Relaxed structures from a DFT study of 1,3-dimethylimidazol-2-ylidene adsorbed on bare Cu2O(111)

They can include metastable forms and reference structures, such as a clean host or a free molecule. Learned potentials proposed many of the starting structures, and made any amorphous part.

A slab (C5Cu64H8N2O32), relaxed in r2SCAN+rVV10 with the first 48 atoms held:
111
Lattice="11.9648 0 0 -5.9824 10.3618 0 0 0 30" pbc="T T F"
O 3.5 1.739 5
O 9.482 1.739 5
O 0.509 6.92 5
O 6.491 6.92 5
Cu -1.04 2.603 5.627
Cu 4.942 2.603 5.627
Cu -4.031 7.784 5.627
Cu 1.951 7.784 5.627
Cu 3.378 0.077 5.687
Cu 9.361 0.077 5.687
Cu 2.124 2.662 5.716
Cu 8.107 2.662 5.716
Cu 0.387 5.258 5.687
Cu 6.369 5.258 5.687
Cu -0.867 7.843 5.716
Cu 5.116 7.843 5.716
O 0.505 3.472 6.111
O 6.487 3.472 6.111
O -2.486 8.653 6.111
O 3.496 8.653 6.111
Cu -2.011 4.684 6.224
Cu 3.971 4.684 6.224
Cu -5.002 9.865 6.224
Cu 0.98 9.865 6.224
O -0.15 0.395 7.472
O 5.833 0.395 7.472
O -3.141 5.576 7.472
O 2.841 5.576 7.472
Cu 0.05 3.676 7.914
Cu 6.032 3.676 7.914
Cu -2.941 8.857 7.914
Cu 3.041 8.857 7.914
Cu 1.334 1.229 8.211
Cu 4.325 1.218 8.158
Cu 7.316 1.229 8.211
Cu 10.307 1.218 8.158
Cu -1.658 6.41 8.211
Cu 1.334 6.399 8.158
Cu 4.325 6.41 8.211
Cu 7.316 6.399 8.158
Cu 2.772 3.872 8.253
Cu 8.754 3.872 8.253
Cu -0.219 9.053 8.253
Cu 5.763 9.053 8.253
O 2.842 2.11 8.836
O 8.824 2.11 8.836
O -0.149 7.291 8.836
O 5.833 7.291 8.836
O 5.681 3.787 9.743
O -3.323 8.977 9.729
O 2.936 9.223 9.742
O -0.114 3.793 9.762
Cu -1.693 4.63 10.265
Cu 4.24 4.815 10.311
Cu -3.304 7.223 10.338
Cu 1.305 9.906 10.304
Cu 5.691 2.042 10.371
Cu 7.201 4.61 10.408
Cu 1.335 4.792 10.367
Cu 2.905 7.508 10.444
Cu -1.799 9.803 10.398
Cu -0.07 2.123 10.593
Cu -4.714 9.884 10.578
Cu 4.425 10.013 10.559
Cu 2.862 1.953 10.668
Cu 8.97 2.242 10.664
Cu 5.756 7.203 10.662
Cu 0.038 7.436 10.657
O 8.737 5.468 10.947
O 5.712 0.292 10.984
O 2.777 5.763 11.02
O -0.103 0.459 11.43
Cu -2.068 5.885 12.38
Cu 6.78 0.729 12.483
O 2.939 1.827 12.515
O 9.173 2.534 12.484
O 5.728 7.083 12.498
O 0.278 7.64 12.484
Cu 3.243 4.805 12.587
Cu 7.408 7.881 12.626
Cu -1.213 3.498 12.709
Cu 2.866 0.011 12.789
Cu -1.444 8.157 12.839
Cu 4.376 8.307 12.813
Cu 1.584 3.022 12.872
Cu 7.448 3.052 12.87
Cu 5.702 5.275 12.859
Cu 0.291 5.849 12.914
Cu 1.711 8.704 12.916
Cu 9.136 0.751 12.974
Cu 4.471 2.751 12.959
Cu -0.07 0.378 13.313
O -3.081 8.657 13.355
O 0.314 4.146 13.482
O 5.905 3.632 13.592
O 3.196 9.434 13.617
H 5.987 7.773 14.979
H 9.747 2.383 15.052
H -0.571 3.064 15.127
H -4.372 8.545 15.06
C 11.747 0.29 15.193
C 6.671 8.348 15.607
C -1.323 2.493 15.67
N 11.161 1.189 16.037
N 6.049 9.597 16.01
H 6.897 7.774 16.504
H -1.588 3.024 16.582
C 11.074 0.701 17.319
C 5.642 9.828 17.301
H 10.64 1.273 18.119
H 5.786 9.105 18.083

A slab (C5Cu64H8N2O32), relaxed in r2SCAN+rVV10 with the first 48 atoms held:
111
Lattice="11.9648 0 0 -5.9824 10.3618 0 0 0 30" pbc="T T F"
O 3.5 1.739 5
O 9.482 1.739 5
O 0.509 6.92 5
O 6.491 6.92 5
Cu -1.04 2.603 5.627
Cu 4.942 2.603 5.627
Cu -4.031 7.784 5.627
Cu 1.951 7.784 5.627
Cu 3.378 0.077 5.687
Cu 9.361 0.077 5.687
Cu 2.124 2.662 5.716
Cu 8.107 2.662 5.716
Cu 0.387 5.258 5.687
Cu 6.369 5.258 5.687
Cu -0.867 7.843 5.716
Cu 5.116 7.843 5.716
O 0.505 3.472 6.111
O 6.487 3.472 6.111
O -2.486 8.653 6.111
O 3.496 8.653 6.111
Cu -2.011 4.684 6.224
Cu 3.971 4.684 6.224
Cu -5.002 9.865 6.224
Cu 0.98 9.865 6.224
O -0.15 0.395 7.472
O 5.833 0.395 7.472
O -3.141 5.576 7.472
O 2.841 5.576 7.472
Cu 0.05 3.676 7.914
Cu 6.032 3.676 7.914
Cu -2.941 8.857 7.914
Cu 3.041 8.857 7.914
Cu 1.334 1.229 8.211
Cu 4.325 1.218 8.158
Cu 7.316 1.229 8.211
Cu 10.307 1.218 8.158
Cu -1.658 6.41 8.211
Cu 1.334 6.399 8.158
Cu 4.325 6.41 8.211
Cu 7.316 6.399 8.158
Cu 2.772 3.872 8.253
Cu 8.754 3.872 8.253
Cu -0.219 9.053 8.253
Cu 5.763 9.053 8.253
O 2.842 2.11 8.836
O 8.824 2.11 8.836
O -0.149 7.291 8.836
O 5.833 7.291 8.836
O -0.151 3.845 9.748
O 5.71 3.754 9.731
O -3.336 8.936 9.719
O 2.805 9.124 9.727
Cu -1.724 4.65 10.304
Cu 1.314 4.84 10.323
Cu 4.304 4.835 10.289
Cu 1.217 9.858 10.316
Cu 5.651 2.015 10.37
Cu 7.211 4.581 10.444
Cu -3.286 7.204 10.395
Cu -1.856 9.826 10.376
Cu -4.741 9.912 10.436
Cu 4.3 9.948 10.447
Cu -0.116 2.139 10.482
Cu 2.86 7.429 10.471
Cu 2.776 1.938 10.736
Cu 8.933 2.229 10.678
Cu 5.837 7.094 10.671
Cu -0.005 7.287 10.682
O 5.652 0.27 10.999
O 8.72 5.463 11.03
O 2.812 5.693 11.058
O -0.214 0.426 11.195
Cu 2.918 4.175 12.174
Cu 2.73 0.308 12.479
O 9.04 2.417 12.531
Cu -2.134 5.649 12.548
O 5.845 6.941 12.521
O 0.139 7.336 12.544
Cu 6.665 0.475 12.582
Cu 4.436 8.176 12.608
Cu 4.186 2.285 12.659
Cu 1.515 2.404 12.729
Cu 5.644 5.076 12.692
Cu -4.545 7.939 12.698
Cu 7.256 2.854 12.815
Cu -1.274 3.219 12.849
Cu -1.55 8.076 12.776
Cu 1.611 8.448 12.799
Cu 9.049 0.603 12.897
Cu 0.233 5.502 12.886
Cu 0.091 0.232 13.015
O -3.091 8.932 13.171
O 5.586 3.346 13.292
O 0.376 3.761 13.37
O 3.146 9.23 13.368
O 0.226 0.131 14.882
H 3.814 0.279 15.068
H 5.101 6.979 15.09
H 4.497 8.646 15.214
H 2.405 1.324 15.336
C -5.09 9.613 15.501
C 5.095 7.88 15.707
C 3.009 0.526 15.763
N 6.447 8.375 15.875
N -3.82 9.734 15.969
C 7.471 7.714 16.528
C -3.438 8.555 16.579
H 3.424 0.854 16.716
H 4.665 7.655 16.684
H 7.352 6.707 16.888
H -2.449 8.421 16.978
